Relaxed structures: Fm-3m LiF(100) on Fm-3m MgS(100)

8 cells of LiF(100) on 5 of MgS(100), with [010] along [01-3]; the film is strained by +3.2% and +3.2% in the plane and −1.8% along its normal. The learned potential PET-MAD placed the film on the substrate, for up to three pairs of terminations. DFT then relaxed up to 6 Å on each side of the interface, with the rest of the substrate held and the rest of the film rigid, and the same atoms of each slab alone.

The interface (72 F, 72 Li, 35 Mg and 35 S atoms), relaxed in r2SCAN+rVV10:
214
Lattice="3.6629 7.3259 0 -7.3259 3.6629 0 0 0 48" pbc="T T F"
S -1.833 1.828 7.029
S -5.496 5.491 7.029
S -1.833 5.491 7.029
S 1.83 5.491 7.029
S -1.833 9.153 7.029
Mg -3.666 3.662 7.212
Mg -0.003 3.662 7.212
Mg -3.666 7.325 7.212
Mg -0.003 7.325 7.212
Mg 3.66 7.325 7.212
Mg -1.832 1.831 9.64
Mg -5.495 5.494 9.64
Mg -1.832 5.494 9.64
Mg 1.831 5.494 9.64
Mg -1.832 9.156 9.64
S -3.664 3.66 9.72
S -0.001 3.66 9.72
S -3.664 7.323 9.72
S -0.001 7.323 9.72
S -3.664 10.986 9.72
Mg 0 0 12.284
S -1.832 1.831 12.284
Mg -3.663 3.663 12.284
Mg 0 3.663 12.284
S -5.494 5.494 12.284
S -1.832 5.494 12.284
S 1.831 5.494 12.284
Mg -3.663 7.326 12.284
Mg 0 7.326 12.284
S -1.832 9.157 12.284
S 0 0 14.874
Mg -1.832 1.831 14.874
S -3.663 3.663 14.874
S 0 3.663 14.874
Mg -5.494 5.494 14.874
Mg -1.832 5.494 14.874
Mg 1.831 5.494 14.874
S -3.663 7.326 14.874
S 0 7.326 14.874
Mg -1.832 9.157 14.874
Mg 0 0 17.464
S -1.832 1.831 17.464
Mg -3.663 3.663 17.464
Mg 0 3.663 17.464
S -5.494 5.494 17.464
S -1.832 5.494 17.464
S 1.831 5.494 17.464
Mg -3.663 7.326 17.464
Mg 0 7.326 17.464
S -1.832 9.157 17.464
Mg -5.484 5.497 20.043
S -0.002 7.332 19.984
Mg -1.826 1.845 20.081
S -3.658 3.659 20.086
S -0.012 3.673 20.052
Mg -1.861 5.497 20.087
Mg 1.837 5.479 20.081
S -3.661 7.339 20.084
S 3.652 7.322 20.057
Mg -1.84 9.176 20.089
Mg -0.011 7.344 22.405
Mg -0.018 3.603 22.593
Mg -7.26 3.65 22.607
S -5.518 5.501 22.583
S -1.824 1.792 22.711
Mg -3.656 3.758 22.729
S -1.807 5.541 22.696
S 1.77 5.516 22.698
Mg -3.755 7.338 22.73
S -1.803 9.159 22.711
F -3.653 4.049 24.803
F -4.078 7.302 24.808
F -6.755 3.698 25.005
Li -5.699 5.39 25.002
F 0.085 3.019 25.059
Li -2.427 6.456 25.241
Li -1.137 0.755 25.336
Li -4.442 2.401 25.265
Li -1.815 3.512 25.264
Li 0.847 4.758 25.31
Li -3.668 9.153 25.26
F -2.729 1.659 25.576
F -0.836 5.519 25.557
F 1.795 6.362 25.575
F -1.649 8.127 25.558
Li 0.052 7.242 25.666
F -5.454 5.437 27.06
Li 0.06 2.724 27.247
Li -6.401 3.635 27.245
F -0.815 0.911 27.329
F -4.596 2.765 27.299
F -1.816 3.606 27.293
Li -3.673 4.501 27.262
F 1.02 4.45 27.323
F -2.792 6.295 27.292
Li -4.516 7.234 27.27
F -3.618 9.091 27.287
Li -2.702 1.79 27.4
Li -0.932 5.416 27.38
Li 1.879 6.318 27.404
Li -1.817 8.207 27.374
F 0.043 7.256 27.505
Li -0.855 0.876 29.273
F -2.709 1.804 29.304
Li -4.567 2.72 29.269
F 0.059 2.689 29.263
F -6.371 3.632 29.264
Li -1.804 3.607 29.276
F -3.661 4.529 29.263
Li 0.962 4.49 29.273
Li -5.467 5.437 29.278
F -0.901 5.408 29.297
Li -2.749 6.335 29.267
F 1.896 6.338 29.306
F -4.546 7.239 29.264
Li 0.026 7.265 29.334
F -1.826 8.194 29.295
Li -3.627 9.099 29.276
F -0.886 0.86 31.237
Li -2.717 1.776 31.237
F -4.549 2.692 31.237
Li 0.03 2.692 31.237
Li -6.38 3.607 31.237
F -1.801 3.607 31.237
Li -3.633 4.523 31.237
F 0.946 4.523 31.237
F -5.464 5.439 31.237
Li -0.886 5.439 31.237
F -2.717 6.354 31.237
Li 1.862 6.354 31.237
Li -4.549 7.27 31.237
F 0.03 7.27 31.237
Li -1.801 8.186 31.237
F -3.633 9.102 31.237
Li -0.886 0.86 33.185
F -2.717 1.776 33.185
Li -4.549 2.692 33.185
F 0.03 2.692 33.185
F -6.38 3.607 33.185
Li -1.801 3.607 33.185
F -3.633 4.523 33.185
Li 0.946 4.523 33.185
Li -5.464 5.439 33.185
F -0.886 5.439 33.185
Li -2.717 6.354 33.185
F 1.862 6.354 33.185
F -4.549 7.27 33.185
Li 0.03 7.27 33.185
F -1.801 8.186 33.185
Li -3.633 9.102 33.185
F -0.886 0.86 35.133
Li -2.717 1.776 35.133
F -4.549 2.692 35.133
Li 0.03 2.692 35.133
Li -6.38 3.607 35.133
F -1.801 3.607 35.133
Li -3.633 4.523 35.133
F 0.946 4.523 35.133
F -5.464 5.439 35.133
Li -0.886 5.439 35.133
F -2.717 6.354 35.133
Li 1.862 6.354 35.133
Li -4.549 7.27 35.133
F 0.03 7.27 35.133
Li -1.801 8.186 35.133
F -3.633 9.102 35.133
Li -0.886 0.86 37.081
F -2.717 1.776 37.081
Li -4.549 2.692 37.081
F 0.03 2.692 37.081
F -6.38 3.607 37.081
Li -1.801 3.607 37.081
F -3.633 4.523 37.081
Li 0.946 4.523 37.081
Li -5.464 5.439 37.081
F -0.886 5.439 37.081
Li -2.717 6.354 37.081
F 1.862 6.354 37.081
F -4.549 7.27 37.081
Li 0.03 7.27 37.081
F -1.801 8.186 37.081
Li -3.633 9.102 37.081
F -0.886 0.858 39.032
Li -2.706 1.782 39.044
F -4.549 2.69 39.032
Li 0.041 2.698 39.044
Li -6.369 3.613 39.044
F -1.802 3.606 39.032
Li -3.622 4.529 39.044
F 0.945 4.521 39.032
F -5.465 5.437 39.032
Li -0.875 5.445 39.044
F -2.718 6.353 39.032
Li 1.873 6.361 39.044
Li -4.538 7.276 39.044
F 0.03 7.269 39.032
Li -1.79 8.192 39.044
F -3.633 9.1 39.032
Li -0.884 0.86 40.947
Li -4.547 2.691 40.947
Li -1.8 3.607 40.947
Li 0.948 4.523 40.947
Li -5.462 5.438 40.947
Li -2.715 6.354 40.947
Li 0.032 7.27 40.947
Li -3.631 9.101 40.947
F -2.714 1.776 41.025
F 0.033 2.691 41.025
F -6.377 3.607 41.025
F -3.63 4.523 41.025
F -0.883 5.438 41.025
F 1.864 6.354 41.025
F -4.546 7.27 41.025
F -1.799 8.186 41.025

The strained slab of Fm-3m LiF(100) alone (72 F and 72 Li atoms), relaxed in r2SCAN+rVV10:
144
Lattice="3.6629 7.3259 0 -7.3259 3.6629 0 0 0 28.8" pbc="T T F"
Li -0.893 0.865 6.634
F -2.723 1.787 6.575
Li -4.56 2.695 6.634
F 0.025 2.702 6.575
F -6.386 3.618 6.575
Li -1.814 3.613 6.634
F -3.639 4.533 6.574
Li 0.934 4.527 6.634
Li -5.472 5.444 6.634
F -0.892 5.45 6.574
Li -2.724 6.361 6.634
F 1.855 6.366 6.575
F -4.554 7.281 6.575
Li 0.025 7.276 6.635
F -1.807 8.198 6.575
Li -3.642 9.107 6.635
Li -2.725 1.787 8.54
Li 0.022 2.701 8.538
Li -6.389 3.618 8.539
Li -3.642 4.532 8.538
Li -0.894 5.448 8.538
Li 1.852 6.363 8.539
Li -4.556 7.281 8.538
Li -1.809 8.195 8.539
F -0.891 0.871 8.552
F -4.555 2.702 8.552
F -1.808 3.618 8.551
F 0.939 4.534 8.551
F -5.47 5.449 8.551
F -2.723 6.365 8.551
F 0.024 7.28 8.552
F -3.64 9.112 8.552
Li -0.895 0.87 10.502
F -2.724 1.787 10.5
Li -4.559 2.702 10.501
F 0.024 2.703 10.501
F -6.386 3.619 10.501
Li -1.813 3.619 10.501
F -3.639 4.534 10.501
Li 0.934 4.532 10.502
Li -5.476 5.449 10.501
F -0.892 5.449 10.501
Li -2.728 6.366 10.502
F 1.855 6.365 10.501
F -4.555 7.281 10.501
Li 0.02 7.28 10.502
F -1.808 8.197 10.501
Li -3.643 9.111 10.502
F -0.893 0.871 12.454
Li -2.725 1.787 12.454
F -4.556 2.703 12.454
Li 0.022 2.703 12.454
Li -6.388 3.619 12.454
F -1.809 3.619 12.454
Li -3.64 4.534 12.454
F 0.938 4.534 12.454
F -5.472 5.45 12.454
Li -0.893 5.45 12.454
F -2.725 6.366 12.454
Li 1.854 6.366 12.454
Li -4.556 7.281 12.454
F 0.022 7.281 12.454
Li -1.809 8.197 12.454
F -3.64 9.113 12.454
Li -0.893 0.871 14.402
F -2.725 1.787 14.402
Li -4.556 2.703 14.402
F 0.022 2.703 14.402
F -6.388 3.619 14.402
Li -1.809 3.619 14.402
F -3.64 4.534 14.402
Li 0.938 4.534 14.402
Li -5.472 5.45 14.402
F -0.893 5.45 14.402
Li -2.725 6.366 14.402
F 1.854 6.366 14.402
F -4.556 7.281 14.402
Li 0.022 7.281 14.402
F -1.809 8.197 14.402
Li -3.64 9.113 14.402
F -0.893 0.871 16.35
Li -2.725 1.787 16.35
F -4.556 2.703 16.35
Li 0.022 2.703 16.35
Li -6.388 3.619 16.35
F -1.809 3.619 16.35
Li -3.64 4.534 16.35
F 0.938 4.534 16.35
F -5.472 5.45 16.35
Li -0.893 5.45 16.35
F -2.725 6.366 16.35
Li 1.854 6.366 16.35
Li -4.556 7.281 16.35
F 0.022 7.281 16.35
Li -1.809 8.197 16.35
F -3.64 9.113 16.35
Li -0.893 0.871 18.298
F -2.725 1.787 18.298
Li -4.556 2.703 18.298
F 0.022 2.703 18.298
F -6.388 3.619 18.298
Li -1.809 3.619 18.298
F -3.64 4.534 18.298
Li 0.938 4.534 18.298
Li -5.472 5.45 18.298
F -0.893 5.45 18.298
Li -2.725 6.366 18.298
F 1.854 6.366 18.298
F -4.556 7.281 18.298
Li 0.022 7.281 18.298
F -1.809 8.197 18.298
Li -3.64 9.113 18.298
F -0.894 0.87 20.25
F -4.557 2.701 20.25
F -1.81 3.617 20.25
F 0.938 4.533 20.25
F -5.473 5.448 20.25
F -2.725 6.364 20.25
F 0.022 7.28 20.25
F -3.641 9.111 20.25
Li -2.714 1.793 20.261
Li 0.033 2.709 20.261
Li -6.377 3.625 20.261
Li -3.63 4.54 20.261
Li -0.882 5.456 20.261
Li 1.865 6.372 20.261
Li -4.545 7.287 20.261
Li -1.798 8.203 20.261
Li -0.891 0.871 22.164
F -2.722 1.787 22.242
Li -4.554 2.702 22.164
F 0.025 2.702 22.242
F -6.385 3.618 22.242
Li -1.807 3.618 22.164
F -3.638 4.534 22.242
Li 0.94 4.534 22.164
Li -5.47 5.449 22.164
F -0.891 5.45 22.242
Li -2.723 6.365 22.164
F 1.857 6.365 22.242
F -4.554 7.281 22.242
Li 0.024 7.281 22.164
F -1.806 8.197 22.242
Li -3.639 9.113 22.164
